Relaxed structures: Fm-3m TiN(100) on P2/c GdTaO4(010)

9 cells of TiN(100) on 3 of GdTaO4(010), with [01-3] along [101]; the film is strained by +4.2% and −2.9% in the plane and +0.1% along its normal. The learned potential PET-MAD placed the film on the substrate, for up to three pairs of terminations. DFT then relaxed up to 6 Å on each side of the interface, with the rest of the substrate held and the rest of the film rigid, and the same atoms of each slab alone.

The interface (24 Gd, 54 N, 96 O, 24 Ta and 54 Ti atoms), relaxed in r2SCAN+rVV10:
252
Lattice="-4.522 5.2896 0 -10.9009 -5.2896 0 0 0 48" pbc="T T F"
O -12.025 -2.409 7.155
O -6.884 -2.409 7.155
O -13.989 -0.227 7.153
O -8.848 -0.227 7.153
O -3.707 -0.227 7.153
O -6.265 2.881 7.155
Gd -10.748 -3.965 8.11
Gd -10.129 1.325 8.11
Gd -4.988 1.325 8.11
Ta -13.01 -1.32 8.259
Ta -7.869 -1.321 8.259
Ta -2.728 -1.321 8.259
O -9.241 -2.564 8.997
O -11.635 -0.079 9
O -6.494 -0.079 9
O -1.353 -0.079 9
O -8.621 2.725 8.997
O -3.481 2.725 8.997
O -11.987 -2.709 9.806
O -6.846 -2.709 9.806
O -14.03 0.063 9.805
O -8.889 0.063 9.805
O -3.748 0.063 9.805
O -6.227 2.581 9.806
Ta -8.176 -3.968 10.493
Ta -7.557 1.322 10.493
Ta -2.416 1.322 10.493
Gd -10.437 -1.321 10.844
Gd -5.296 -1.321 10.844
Gd -4.677 3.968 10.844
O -9.36 -3.153 11.675
O -11.516 0.508 11.677
O -6.375 0.508 11.677
O -1.234 0.508 11.677
O -8.741 2.136 11.675
O -3.6 2.136 11.675
O -11.826 -2.105 12.568
O -6.685 -2.105 12.568
O -14.189 -0.54 12.568
O -9.048 -0.54 12.568
O -3.907 -0.54 12.568
O -6.066 3.185 12.568
Gd -10.746 -3.967 13.395
Gd -10.127 1.322 13.395
Gd -4.986 1.322 13.395
Ta -13.007 -1.322 13.788
Ta -7.866 -1.322 13.788
Ta -2.725 -1.322 13.788
O -9.2 -2.6 14.506
O -11.673 -0.045 14.506
O -6.532 -0.045 14.506
O -1.391 -0.045 14.506
O -8.581 2.689 14.506
O -3.44 2.689 14.506
O -11.983 -2.689 15.179
O -6.842 -2.689 15.179
O -14.032 0.045 15.179
O -8.891 0.045 15.179
O -3.75 0.045 15.179
O -6.223 2.6 15.179
Ta -8.176 -3.967 15.897
Ta -7.557 1.322 15.897
Ta -2.416 1.322 15.897
Gd -10.437 -1.322 16.29
Gd -5.296 -1.322 16.29
Gd -4.677 3.967 16.29
O -9.357 -3.185 17.117
O -11.516 0.54 17.117
O -6.375 0.54 17.117
O -1.234 0.54 17.117
O -8.738 2.105 17.117
O -3.597 2.105 17.117
O -11.826 -2.105 18.03
O -6.685 -2.105 18.03
O -14.189 -0.54 18.03
O -9.048 -0.54 18.03
O -3.907 -0.54 18.03
O -6.066 3.185 18.03
Gd -10.746 -3.967 18.856
Gd -10.127 1.322 18.856
Gd -4.986 1.322 18.856
Ta -13.007 -1.322 19.25
Ta -7.866 -1.322 19.25
Ta -2.725 -1.322 19.25
O -9.2 -2.6 19.967
O -11.673 -0.045 19.967
O -6.532 -0.045 19.967
O -1.391 -0.045 19.967
O -8.581 2.689 19.967
O -3.44 2.689 19.967
O -11.983 -2.689 20.641
O -6.842 -2.689 20.641
O -14.032 0.045 20.641
O -8.891 0.045 20.641
O -3.75 0.045 20.641
O -6.223 2.6 20.641
Ta -8.176 -3.967 21.359
Ta -7.557 1.322 21.359
Ta -2.416 1.322 21.359
Gd -10.437 -1.322 21.752
Gd -5.296 -1.322 21.752
Gd -4.677 3.967 21.752
O -9.357 -3.185 22.578
O -11.516 0.54 22.578
O -6.375 0.54 22.578
O -1.234 0.54 22.578
O -8.738 2.105 22.578
O -3.597 2.105 22.578
O -11.807 -2.127 23.455
O -14.206 -0.518 23.453
O -9.011 -0.547 23.544
O -6.667 -2.102 23.58
O -3.922 -0.543 23.584
O -6.101 3.191 23.55
Gd -10.746 -3.968 24.316
Gd -10.091 1.321 24.342
Gd -5.022 1.322 24.344
Ta -13.009 -1.324 24.629
Ta -7.854 -1.317 24.777
Ta -2.736 -1.327 24.782
O -11.748 0.045 25.229
O -3.363 2.595 25.225
O -9.136 -2.654 25.461
O -6.548 -0.018 25.475
O -1.455 0.009 25.465
O -8.564 2.661 25.476
O -11.953 -2.615 26.119
O -14.057 -0.036 26.117
O -8.97 0.046 26.208
O -6.143 2.597 26.222
O -6.765 -2.709 26.308
O -3.832 0.069 26.315
Ta -12.546 1.137 26.817
Ta -2.566 1.509 26.819
Ta -7.558 1.32 26.877
Gd -10.29 -1.649 27.259
Gd -4.819 4.301 27.27
Gd -5.299 -1.325 27.411
O -11.51 0.074 27.87
O -3.57 2.601 27.871
O -9.193 -3.438 28.101
O -6.924 0.088 28.127
O -1.419 0.777 28.111
O -8.212 2.537 28.13
N -11.187 -2.456 30.111
N -5.315 -1.339 30.066
N -14.868 -0.224 30.105
N -8.24 -1.911 30.245
N -2.39 -0.768 30.246
Ti -9.294 -3.68 30.259
Ti -7.189 -0.144 30.276
N -9.076 1 30.265
Ti -1.336 1.002 30.262
N -6.077 1.611 30.267
Ti -7.964 2.755 30.278
Ti -13.028 -1.343 30.405
Ti -10.166 -0.684 30.435
Ti -4.24 0.435 30.414
N -11.988 0.458 30.358
N -3.168 2.149 30.359
Ti -10.911 2.174 30.41
Ti -4.99 3.296 30.437
N -9.311 -3.677 32.334
N -7.177 -0.172 32.338
N -1.321 0.998 32.336
N -7.977 2.782 32.339
N -6.381 -3.096 32.368
Ti -11.142 -2.549 32.363
Ti -8.257 -1.912 32.362
N -13.027 -1.34 32.373
Ti -5.316 -1.341 32.353
Ti -2.372 -0.769 32.364
N -10.117 -0.744 32.377
Ti -14.913 -0.13 32.363
N -4.25 0.415 32.37
Ti -12.026 0.457 32.42
Ti -8.999 1.007 32.395
Ti -6.156 1.604 32.396
Ti -3.13 2.154 32.422
N -5.035 3.353 32.378
Ti -9.308 -3.693 34.441
Ti -7.179 -0.155 34.445
Ti -1.322 1.012 34.441
Ti -7.974 2.764 34.445
Ti -6.387 -3.092 34.453
N -11.161 -2.518 34.488
N -8.242 -1.926 34.494
Ti -13.026 -1.34 34.456
N -5.316 -1.34 34.484
Ti -10.099 -0.753 34.456
N -2.389 -0.754 34.495
N -14.892 -0.162 34.488
N -11.966 0.428 34.514
Ti -4.243 0.411 34.455
N -9.045 1.014 34.5
N -6.108 1.595 34.5
N -3.187 2.181 34.514
Ti -5.054 3.363 34.456
N -9.302 -3.692 36.572
Ti -11.166 -2.515 36.6
Ti -8.241 -1.927 36.6
N -13.026 -1.341 36.572
Ti -5.316 -1.339 36.6
N -10.101 -0.753 36.572
Ti -2.392 -0.751 36.6
Ti -14.89 -0.164 36.6
N -7.176 -0.165 36.572
Ti -11.965 0.424 36.6
N -4.251 0.422 36.572
Ti -9.04 1.012 36.6
N -1.326 1.01 36.572
Ti -6.115 1.599 36.6
N -10.899 2.186 36.572
Ti -3.19 2.187 36.6
N -7.975 2.773 36.572
N -5.05 3.361 36.572
Ti -9.302 -3.694 38.678
N -11.164 -2.518 38.7
N -8.239 -1.93 38.7
Ti -13.026 -1.343 38.678
N -5.314 -1.342 38.7
Ti -10.101 -0.755 38.678
N -2.389 -0.754 38.7
N -14.887 -0.167 38.7
Ti -7.176 -0.168 38.678
N -11.962 0.421 38.7
Ti -4.251 0.42 38.678
N -9.037 1.009 38.7
Ti -1.326 1.008 38.678
N -6.113 1.596 38.7
Ti -10.899 2.183 38.678
N -3.188 2.184 38.7
Ti -7.974 2.771 38.678
Ti -5.05 3.359 38.678
Ti -11.162 -2.519 40.675
Ti -8.237 -1.931 40.675
Ti -5.312 -1.343 40.675
Ti -2.387 -0.756 40.675
Ti -14.885 -0.168 40.675
Ti -11.96 0.42 40.675
Ti -9.035 1.008 40.675
Ti -6.11 1.595 40.675
Ti -3.186 2.183 40.675
N -9.3 -3.692 40.856
N -13.023 -1.342 40.856
N -10.099 -0.754 40.856
N -7.174 -0.166 40.856
N -4.249 0.422 40.856
N -1.324 1.009 40.856
N -10.897 2.185 40.856
N -7.972 2.772 40.856
N -5.047 3.36 40.856

The strained slab of Fm-3m TiN(100) alone (54 N and 54 Ti atoms), relaxed in r2SCAN+rVV10:
108
Lattice="-4.522 5.2896 0 -10.9009 -5.2896 0 0 0 24" pbc="T T F"
N -11.163 -2.517 6.683
N -8.239 -1.929 6.683
N -5.314 -1.342 6.683
N -2.388 -0.754 6.683
N -14.887 -0.166 6.683
N -11.962 0.421 6.683
N -9.037 1.009 6.683
N -6.112 1.597 6.683
N -3.187 2.184 6.682
Ti -9.302 -3.693 6.855
Ti -13.025 -1.342 6.855
Ti -10.1 -0.754 6.856
Ti -7.176 -0.167 6.855
Ti -4.251 0.422 6.855
Ti -1.325 1.009 6.855
Ti -10.898 2.184 6.855
Ti -7.972 2.771 6.855
Ti -5.049 3.36 6.855
N -9.302 -3.692 8.827
N -13.025 -1.342 8.827
N -10.1 -0.754 8.827
N -7.175 -0.166 8.827
N -4.25 0.421 8.827
N -1.325 1.009 8.827
N -10.898 2.184 8.827
N -7.973 2.772 8.827
N -5.049 3.36 8.827
Ti -11.164 -2.517 8.861
Ti -8.238 -1.93 8.861
Ti -5.314 -1.342 8.861
Ti -2.389 -0.753 8.861
Ti -14.886 -0.167 8.861
Ti -11.962 0.421 8.861
Ti -9.037 1.01 8.861
Ti -6.112 1.596 8.861
Ti -3.187 2.184 8.861
Ti -9.302 -3.692 10.915
Ti -13.025 -1.342 10.915
Ti -10.101 -0.754 10.915
Ti -7.176 -0.166 10.915
Ti -4.251 0.422 10.915
Ti -1.326 1.009 10.915
Ti -10.899 2.185 10.915
Ti -7.974 2.773 10.915
Ti -5.049 3.36 10.915
N -11.164 -2.517 10.972
N -8.239 -1.929 10.972
N -5.314 -1.342 10.972
N -2.389 -0.754 10.972
N -14.887 -0.166 10.972
N -11.962 0.422 10.972
N -9.038 1.01 10.972
N -6.112 1.597 10.972
N -3.187 2.185 10.972
N -9.3 -3.693 13.043
N -13.024 -1.342 13.043
N -10.099 -0.754 13.043
N -7.174 -0.167 13.043
N -4.249 0.421 13.043
N -1.324 1.009 13.043
N -10.898 2.184 13.043
N -7.973 2.772 13.043
N -5.048 3.36 13.043
Ti -11.164 -2.516 13.071
Ti -8.24 -1.928 13.071
Ti -5.315 -1.341 13.071
Ti -2.39 -0.753 13.071
Ti -14.888 -0.165 13.071
Ti -11.963 0.423 13.071
Ti -9.038 1.01 13.071
Ti -6.113 1.598 13.071
Ti -3.188 2.186 13.071
Ti -9.3 -3.695 15.149
Ti -13.024 -1.345 15.149
Ti -10.099 -0.757 15.149
Ti -7.174 -0.169 15.149
Ti -4.249 0.419 15.149
Ti -1.324 1.006 15.149
Ti -10.898 2.182 15.149
Ti -7.973 2.769 15.149
Ti -5.048 3.357 15.149
N -11.162 -2.519 15.171
N -8.237 -1.931 15.171
N -5.312 -1.344 15.171
N -2.387 -0.756 15.171
N -14.885 -0.168 15.171
N -11.961 0.419 15.171
N -9.036 1.007 15.171
N -6.111 1.595 15.171
N -3.186 2.183 15.171
Ti -11.16 -2.52 17.146
Ti -8.235 -1.933 17.146
Ti -5.31 -1.345 17.146
Ti -2.385 -0.757 17.146
Ti -14.883 -0.169 17.146
Ti -11.958 0.418 17.146
Ti -9.033 1.006 17.146
Ti -6.109 1.594 17.146
Ti -3.184 2.182 17.146
N -9.298 -3.694 17.327
N -13.021 -1.343 17.327
N -10.097 -0.755 17.327
N -7.172 -0.168 17.327
N -4.247 0.42 17.327
N -1.322 1.008 17.327
N -10.895 2.183 17.327
N -7.97 2.771 17.327
N -5.045 3.359 17.327
